Relaxed structures: MgZr2Ir3

Films of MgZr2Ir3 were cut with (110) or (101) faces. Each has the bulk's composition, and bare surfaces. Indices refer to the conventional cell of the ordered crystal (P4/mmm). On the cubic axes of the simpler crystal in which Mg and Zr aren't told apart, (110) is of the type {110} and (101) is of the type {310}. The in-plane lattice was held at the bulk's, and all atoms relaxed.

MgZr2Ir3 (P4/mmm), relaxed in r2SCAN+SOC:
{"group": "P4/mmm", "cell": {"a": 3.323, "c": 9.23}, "sites": [["Ir", "1d", 0.5, 0.5, 0.5], ["Ir", "2h", 0.5, 0.5, 0.1646], ["Mg", "1a", 0, 0, 0], ["Zr", "2g", 0, 0, 0.3233]]}

The (110) surface of MgZr2Ir3 (P4/mmm), 9.3 Å film, relaxed in r2SCAN:
24
Lattice="9.2348 0 0 0 4.6988 0 0 0 20.0055" pbc="T T F"
Mg 0 2.349 6.363
Zr 2.981 2.349 6.467
Zr 6.254 2.349 6.467
Ir 1.476 0 6.698
Ir 4.617 0 6.695
Ir 7.759 0 6.698
Zr 2.976 0 8.828
Zr 6.259 0 8.828
Ir 1.527 2.349 8.776
Ir 4.617 2.349 8.755
Ir 7.708 2.349 8.776
Mg 0 0 8.922
Mg 0 2.349 11.083
Ir 1.527 0 11.23
Ir 7.708 0 11.23
Zr 2.976 2.349 11.177
Zr 6.259 2.349 11.177
Ir 4.617 0 11.251
Ir 1.476 2.349 13.308
Ir 4.617 2.349 13.311
Ir 7.759 2.349 13.308
Zr 2.981 0 13.538
Zr 6.254 0 13.538
Mg 0 0 13.643

The (110) surface of MgZr2Ir3 (P4/mmm), 9.3 Å film, relaxed in PBEsol:
24
Lattice="9.1735 0 0 0 4.6729 0 0 0 20.0055" pbc="T T F"
Mg 0 2.336 6.331
Zr 2.962 2.336 6.49
Zr 6.211 2.336 6.49
Ir 1.469 0 6.712
Ir 4.587 0 6.717
Ir 7.705 0 6.712
Zr 2.957 0 8.841
Zr 6.216 0 8.841
Ir 1.519 2.336 8.771
Ir 4.587 2.336 8.761
Ir 7.655 2.336 8.771
Mg 0 0 8.932
Mg 0 2.336 11.074
Ir 1.519 0 11.234
Ir 4.587 0 11.244
Ir 7.655 0 11.234
Zr 2.957 2.336 11.164
Zr 6.216 2.336 11.164
Ir 1.469 2.336 13.294
Ir 4.587 2.336 13.288
Ir 7.705 2.336 13.294
Zr 2.962 0 13.515
Zr 6.211 0 13.515
Mg 0 0 13.675

The (110) surface of MgZr2Ir3 (P4/mmm), 9.3 Å film, relaxed in r2SCAN+SOC:
24
Lattice="9.2288 0 0 0 4.699 0 0 0 20.0055" pbc="T T F"
Mg 0 2.349 6.341
Zr 2.978 2.349 6.463
Zr 6.251 2.349 6.463
Ir 1.463 0 6.699
Ir 4.614 0 6.695
Ir 7.766 0 6.699
Zr 2.974 0 8.83
Zr 6.255 0 8.83
Ir 1.519 2.349 8.77
Ir 4.614 2.349 8.751
Ir 7.709 2.349 8.77
Mg 0 0 8.93
Mg 0 2.349 11.075
Ir 1.519 0 11.236
Ir 7.709 0 11.236
Zr 2.974 2.349 11.175
Zr 6.255 2.349 11.175
Ir 4.614 0 11.255
Ir 1.463 2.349 13.307
Ir 4.614 2.349 13.31
Ir 7.766 2.349 13.307
Zr 2.978 0 13.543
Zr 6.251 0 13.543
Mg 0 0 13.665

The (101) surface of MgZr2Ir3 (P4/mmm), 12.4 Å film, relaxed in r2SCAN:
24
Lattice="9.8143 0 0 0 3.3225 0 0 0 24.3941" pbc="T T F"
Zr 5.738 0 6.586
Ir 1.459 1.661 6.625
Mg 8.854 0 7.328
Ir 3.995 1.661 7.484
Ir 6.811 1.661 8.439
Zr 1.72 0 8.508
Zr 4.762 0 9.61
Ir 9.51 1.661 9.583
Mg 7.558 0 10.608
Ir 2.657 1.661 10.7
Zr 0.536 0 11.626
Ir 5.603 1.661 11.676
Ir 8.413 1.661 12.718
Zr 3.665 0 12.768
Ir 1.545 1.661 13.694
Mg 6.458 0 13.786
Zr 9.254 0 14.784
Ir 4.506 1.661 14.811
Zr 2.482 0 15.886
Ir 7.205 1.661 15.955
Ir 0.207 1.661 16.91
Mg 5.162 0 17.066
Zr 8.278 0 17.808
Ir 2.742 1.661 17.769

The (101) surface of MgZr2Ir3 (P4/mmm), 12.4 Å film, relaxed in PBEsol:
24
Lattice="9.7504 0 0 0 3.3043 0 0 0 24.3941" pbc="T T F"
Zr 5.723 0 6.621
Ir 1.462 1.652 6.662
Mg 8.821 0 7.321
Ir 3.975 1.652 7.513
Zr 1.719 0 8.549
Ir 6.776 1.652 8.464
Zr 4.734 0 9.621
Ir 9.457 1.652 9.594
Mg 7.51 0 10.618
Ir 2.642 1.652 10.712
Zr 0.533 0 11.631
Ir 5.561 1.652 11.68
Ir 8.364 1.652 12.714
Zr 3.641 0 12.764
Ir 1.532 1.652 13.682
Mg 6.414 0 13.776
Zr 9.191 0 14.773
Ir 4.467 1.652 14.8
Zr 2.455 0 15.845
Ir 7.149 1.652 15.93
Ir 0.199 1.652 16.881
Mg 5.104 0 17.073
Ir 2.712 1.652 17.732
Zr 8.201 0 17.773

The (101) surface of MgZr2Ir3 (P4/mmm), 12.4 Å film, relaxed in r2SCAN+SOC:
24
Lattice="9.8087 0 0 0 3.3227 0 0 0 24.3941" pbc="T T F"
Zr 5.743 0 6.586
Ir 1.466 1.661 6.62
Mg 8.858 0 7.318
Ir 3.993 1.661 7.484
Ir 6.815 1.661 8.441
Zr 1.722 0 8.517
Zr 4.762 0 9.606
Ir 9.501 1.661 9.581
Mg 7.554 0 10.61
Ir 2.656 1.661 10.701
Zr 0.537 0 11.627
Ir 5.604 1.661 11.679
Ir 8.404 1.661 12.715
Zr 3.663 0 12.767
Ir 1.543 1.661 13.693
Mg 6.454 0 13.784
Zr 9.246 0 14.788
Ir 4.507 1.661 14.814
Zr 2.478 0 15.877
Ir 7.193 1.661 15.953
Ir 0.206 1.661 16.911
Mg 5.15 0 17.076
Zr 8.265 0 17.808
Ir 2.734 1.661 17.775
